Relaxed surfaces of BiNi2O4 (Fd-3m)

Miller indices refer to the conventional cell with roughly a = 8.8 Å. A slab's termination, or an adsorbate's site, needn't be the most stable one. Unless it was free, the lattice is the bulk crystal's, which may come from another functional.

A (311) slab (8 Bi, 16 Ni and 32 O atoms, net moment 24 μB), relaxed in r2SCAN with the first 24 atoms held:
56
Lattice="6.1825 0 0 -3.0912 10.2525 0 0 0 24.4772" pbc="T T F"
O 4.637 1.522 10.216
Bi -1.546 9.786 10.327
Ni 0 2.796 10.657
Ni 3.091 2.796 10.657
Ni 1.546 7.922 10.657
Bi -1.546 6.058 10.986
O 1.546 4.07 11.097
O 4.637 3.947 11.359
O 0.205 9.259 11.447
O 2.886 9.259 11.447
Ni 4.637 0.466 11.975
O -0.205 1.926 12.502
O 3.297 1.926 12.502
O 1.546 7.238 12.59
O -1.546 7.114 12.853
Bi 1.546 5.126 12.963
Ni 4.637 3.262 13.293
Ni 0 8.388 13.293
Ni 3.091 8.388 13.293
Bi 1.546 1.398 13.622
O 1.546 9.663 13.733
O -1.546 9.539 13.996
O -0.205 4.598 14.083
O 3.297 4.598 14.083
O 0.036 1.733 7.405
O 3.055 1.733 7.405
Bi 4.637 3.951 7.487
O -1.546 6.096 7.806
O 1.546 6.06 7.834
Bi 4.637 0.595 8.234
Ni 1.546 2.562 8.178
Ni 0.013 7.199 8.247
Ni 3.078 7.199 8.247
O 1.546 8.374 8.645
O -1.546 8.305 8.696
O 0.187 3.797 8.846
O 2.905 3.797 8.846
Ni 1.546 5.124 9.437
O 1.546 1.722 9.991
O 0.307 6.491 10.061
O 2.784 6.491 10.061
Ni -1.546 6.067 14.623
O -0.124 7.472 15.158
O 3.216 7.472 15.158
Bi 4.637 0.515 15.616
O 4.637 2.76 15.594
Ni -1.546 8.794 15.818
Ni -0.034 3.982 15.96
Ni 3.125 3.982 15.96
O 1.546 2.735 16.052
O -1.546 5.137 16.288
O 1.546 5.125 16.327
Bi 1.546 7.181 16.456
O -2.868 10.047 16.653
O -0.223 10.047 16.653
Ni 1.546 1.118 16.856

A (311) slab (8 Bi, 16 Ni and 32 O atoms, net moment 24.2 μB), relaxed in r2SCAN with the first 22 atoms held:
56
Lattice="6.1825 0 0 -3.0912 10.2525 0 0 0 25.0049" pbc="T T F"
Ni 1.546 2.33 10.657
Ni 0 7.456 10.657
Ni 3.091 7.456 10.657
Bi 4.637 0.466 10.986
O -1.546 8.731 11.097
O 0.205 3.666 11.447
O 2.886 3.666 11.447
O 1.546 8.607 11.359
Ni 1.546 5.126 11.975
O 0.205 6.586 12.502
O 2.886 6.586 12.502
O 1.546 1.646 12.59
O 4.637 1.522 12.853
Bi -1.546 9.786 12.963
Ni 0 2.796 13.293
Ni 3.091 2.796 13.293
Ni 1.546 7.922 13.293
Bi -1.546 6.058 13.622
O 1.546 4.07 13.733
O 4.637 3.947 13.996
O 0.205 9.259 14.083
O 2.886 9.259 14.083
Bi 1.461 8.79 7.466
O 3.252 5.772 7.551
O 4.56 0.587 7.688
O 1.641 0.681 7.694
Ni 0.04 1.703 8.172
Ni 3.093 1.745 8.189
Bi 1.437 5.163 8.244
Ni -1.786 7.063 8.257
O 4.633 2.814 8.557
O 1.7 3.046 8.66
O -0.193 8.295 8.706
O 3.12 8.48 8.784
Ni -1.552 9.802 9.324
O 0.267 0.991 9.975
O 2.838 0.974 9.983
O -1.525 6.343 10.037
O 1.576 6.098 10.139
Bi 4.613 4.149 10.267
Ni 4.621 0.468 14.676
O -0.163 1.885 15.213
O 1.675 7.259 15.213
O 3.197 1.924 15.251
O -1.703 7.36 15.557
Bi 1.695 5.128 15.657
Ni 4.682 3.287 15.85
Ni -0.006 8.443 15.88
Ni 3.002 8.526 15.866
O 1.519 9.544 16.289
O -1.681 9.679 16.315
Bi 1.494 1.477 16.501
O 3.641 4.8 16.558
O -0.168 4.479 16.671
Ni -1.147 6.054 16.805
O -0.074 7.316 17.336

A (331) slab (12 Bi, 24 Ni and 48 O atoms, net moment 36.1 μB), relaxed in r2SCAN with the first 31 atoms held:
84
Lattice="6.1825 0 0 3.0912 13.4744 0 0 0 26.5127" pbc="T T F"
O 1.546 0.26 11.242
O 4.637 0.543 11.175
Bi 4.637 6.028 11.259
Ni 4.637 11.701 11.51
Bi 1.546 3.9 11.761
O 7.728 9.385 11.845
O 4.637 9.668 11.778
O 3.297 2.695 12.045
O 5.977 2.695 12.045
Ni 3.091 0.709 12.513
Ni 6.182 0.709 12.513
Ni 7.728 7.446 12.513
O 3.297 12.197 12.981
O 5.977 12.197 12.981
O 4.637 5.225 13.248
O 1.546 5.507 13.181
Bi 7.728 10.992 13.265
Ni 4.637 3.191 13.516
O 4.637 1.158 13.784
Bi 4.637 8.865 13.767
O 1.546 0.875 13.851
O 2.886 7.66 14.051
O 6.388 7.66 14.051
Ni 3.091 5.673 14.519
Ni 6.182 5.673 14.519
Ni 4.637 12.411 14.519
O 3.297 3.687 14.987
O 5.977 3.687 14.987
O 4.637 10.472 15.187
Bi 1.546 2.482 15.271
O 7.728 10.189 15.253
O 4.476 4.095 7.492
Bi 4.539 7.55 7.561
Ni 4.308 2.14 7.889
O 3.553 0.394 8.175
O 6.037 6.321 8.287
O 2.956 6.381 8.281
O 3.635 12.657 8.298
Ni 5.955 4.439 8.576
Ni 3.054 4.536 8.651
Ni 4.402 11.012 8.826
O 5.954 2.53 8.886
Bi 1.524 0.946 9.123
O 2.939 2.756 9.075
O 4.648 9.007 9.093
O 7.809 8.744 9.355
Ni 7.675 6.868 9.494
Bi 7.726 12.525 9.536
O 1.406 4.897 9.567
O 4.563 4.401 9.995
O 5.947 11.24 10.025
O 3.155 10.986 10.28
Ni 6.229 9.245 10.457
Ni 4.612 2.504 10.553
Ni 3.063 9.147 10.56
O 6.432 7.222 10.96
O 2.892 7.281 11.018
Ni 7.709 8.103 15.48
Bi 4.538 0.062 15.607
O 1.543 6.035 15.889
O 4.689 5.907 15.95
O 3.236 12.469 16.034
O 5.815 12.468 16.237
Ni 4.666 3.801 16.426
Ni 3.024 10.588 16.522
Ni 5.991 10.588 16.565
O 6.077 8.675 16.721
O 4.721 1.754 16.86
O 2.862 8.714 16.937
O 1.595 1.271 17.204
Bi 4.675 7.294 17.567
Ni 4.542 12.88 17.564
O 6.16 3.781 17.741
O 3.302 3.697 17.752
O 4.391 10.992 17.752
Bi 1.56 5.22 17.873
O 7.559 10.743 17.907
Ni 3.211 1.836 18.133
Ni 6.177 1.865 18.138
Ni 7.473 8.715 18.112
O 6.689 7.071 18.646
O 3.105 13.468 18.747
O 3.133 0.027 18.833
Bi 7.733 12.233 19.426

A (210) slab (12 Bi, 24 Ni and 48 O atoms, net moment 36.2 μB), relaxed in r2SCAN with the first 33 atoms held:
84
Lattice="8.7433 0 0 -4.3717 9.7754 0 0 0 26.4502" pbc="T T F"
O 2.041 1.172 11.14
Ni 0 0.978 11.205
Ni -2.186 5.865 11.205
O 6.703 0.783 11.27
O 4.517 5.93 11.4
Bi -1.093 9.287 11.694
O 0.145 2.868 11.988
O 2.331 8.015 12.118
Ni 2.186 2.933 12.183
O -2.331 7.625 12.248
Ni 4.372 7.82 12.183
O 4.226 2.998 12.377
Bi 1.093 6.354 12.671
O 4.226 9.71 12.965
O 6.412 5.082 13.095
Ni 6.558 0 13.16
O 2.331 4.693 13.225
Ni 4.372 4.888 13.16
O 4.517 0.065 13.355
Bi -1.093 3.421 13.649
O 4.517 6.778 13.943
Ni 4.372 1.955 14.138
O 2.331 2.15 14.073
Ni -2.186 6.843 14.138
O 6.412 1.76 14.203
O -0.145 6.908 14.333
Bi 1.093 0.489 14.626
O 4.226 3.845 14.92
Ni 2.186 3.91 15.115
Ni 0 8.798 15.115
O 2.041 8.993 15.05
O -2.041 8.603 15.18
O 0.145 3.975 15.31
O 6.626 3.255 7.534
Ni 4.703 3.341 7.603
Bi 7.729 1.479 7.656
O 5.021 5.13 7.959
O 3.755 1.999 8.309
Ni 4.275 0.16 8.536
O 6.258 0.295 8.49
Ni -1.96 4.901 8.473
O -2.071 9.706 8.521
Bi -3.388 8.129 8.613
O -0.126 4.86 8.721
Ni 2.045 1.841 9.283
O -1.933 6.652 9.275
O 0.038 1.953 9.404
Ni 0.132 6.713 9.412
O 2.069 6.957 9.394
Bi 3.31 5.299 9.682
O 0.196 8.681 9.981
Ni 2.23 8.803 10.208
O 1.884 3.7 10.297
Ni -0.026 3.858 10.304
O 6.756 4.008 10.352
O 4.34 8.792 10.359
Bi 5.384 2.338 10.634
O -0.198 5.757 11.122
O 1.905 5.706 15.772
Bi 3.312 7.411 15.87
Ni 6.549 0.94 16.045
O 4.481 0.993 15.989
Ni 0.036 5.957 16.054
O -0.164 1.105 16.159
O -1.86 6.311 16.227
Bi 5.496 4.45 16.582
Ni -0.018 2.995 17.049
O 1.831 3.204 16.972
O -0.043 7.947 16.972
Ni -1.962 8.035 17.028
O 6.777 2.702 17.14
O 4.968 8.108 17.274
Ni 2.132 4.939 17.638
O 0.267 5.074 17.666
Ni 0.284 0.069 17.821
Bi 3.541 1.629 17.836
O 2.726 9.528 17.814
O 3.915 4.413 17.92
O -2.19 9.724 17.884
O 2.519 6.738 18.018
O -0.021 1.793 18.569
Ni 6.826 1.485 18.704
Bi 1.179 8.242 18.722
O 5.117 0.788 19.076

A (111) slab (12 Bi, 24 Ni and 48 O atoms, net moment 36.2 μB), relaxed in r2SCAN:
84
Lattice="6.1825 0 0 0 10.7084 0 0 0 29.6039" pbc="T T F"
Bi 1.546 4.544 7.571
Bi 4.637 9.638 7.693
Ni 4.637 2.614 7.784
O 3.176 3.53 8.53
O 6.098 3.53 8.53
O 4.637 0.925 8.587
O 1.546 0.767 8.848
O 1.546 6.149 8.768
O 0.01 8.851 8.778
O 3.081 8.851 8.778
O 4.637 6.377 8.874
Ni 3.136 7.143 9.732
Ni 6.138 7.143 9.732
Ni 1.546 9.803 9.713
Ni 0.074 1.677 9.771
Ni 3.017 1.677 9.771
Ni 4.637 4.57 9.762
O 4.637 2.652 10.65
O 1.546 7.982 10.558
O 0.254 0.041 10.972
O 2.837 0.041 10.972
O 1.546 2.399 10.95
O 3.298 5.573 10.955
O 5.976 5.573 10.955
O 4.637 7.838 11.042
Bi 1.546 4.477 11.574
Bi 4.637 9.839 11.674
Ni 1.546 0.862 12.315
Ni 4.637 6.288 12.307
Bi 4.637 2.673 12.862
Bi 1.546 8.046 12.855
O 4.637 4.7 13.604
O 0.184 1.66 13.658
O 2.907 1.66 13.658
O 1.546 4.458 13.734
O 3.266 7.044 13.656
O 6.007 7.044 13.656
O 1.546 10.029 13.701
O 4.637 9.805 13.826
Ni 1.546 2.677 14.802
Ni 0.005 5.355 14.771
Ni 3.086 5.355 14.771
Ni 4.637 8.031 14.802
Ni 0.005 10.707 14.833
Ni 3.086 10.707 14.833
O 4.637 6.258 15.778
O 1.546 0.896 15.87
O 0.184 3.694 15.946
O 2.907 3.694 15.946
O 1.546 6.033 15.903
O 3.266 9.018 15.948
O 6.007 9.018 15.948
O 4.637 0.654 16
Bi 4.637 2.681 16.742
Bi 1.546 8.016 16.749
Ni 1.546 4.492 17.289
Ni 4.637 9.775 17.297
Bi 4.637 6.224 17.93
Bi 1.546 0.877 18.03
O 0.254 5.314 18.632
O 2.837 5.314 18.632
O 4.637 8.225 18.562
O 3.298 10.49 18.649
O 5.976 10.49 18.649
O 1.546 2.956 18.654
O 4.637 2.702 18.954
O 1.546 8.08 19.046
Ni 4.637 0.784 19.842
Ni 0.074 3.677 19.833
Ni 3.017 3.677 19.833
Ni 1.546 6.259 19.891
Ni 3.136 8.92 19.872
Ni 6.138 8.92 19.872
O 4.637 9.685 20.73
O 1.546 4.587 20.756
O 0.01 7.212 20.826
O 3.081 7.212 20.826
O 1.546 9.913 20.836
O 4.637 4.429 21.017
O 3.176 1.824 21.074
O 6.098 1.824 21.074
Ni 4.637 2.74 21.82
Bi 4.637 6.424 21.911
Bi 1.546 0.81 22.032
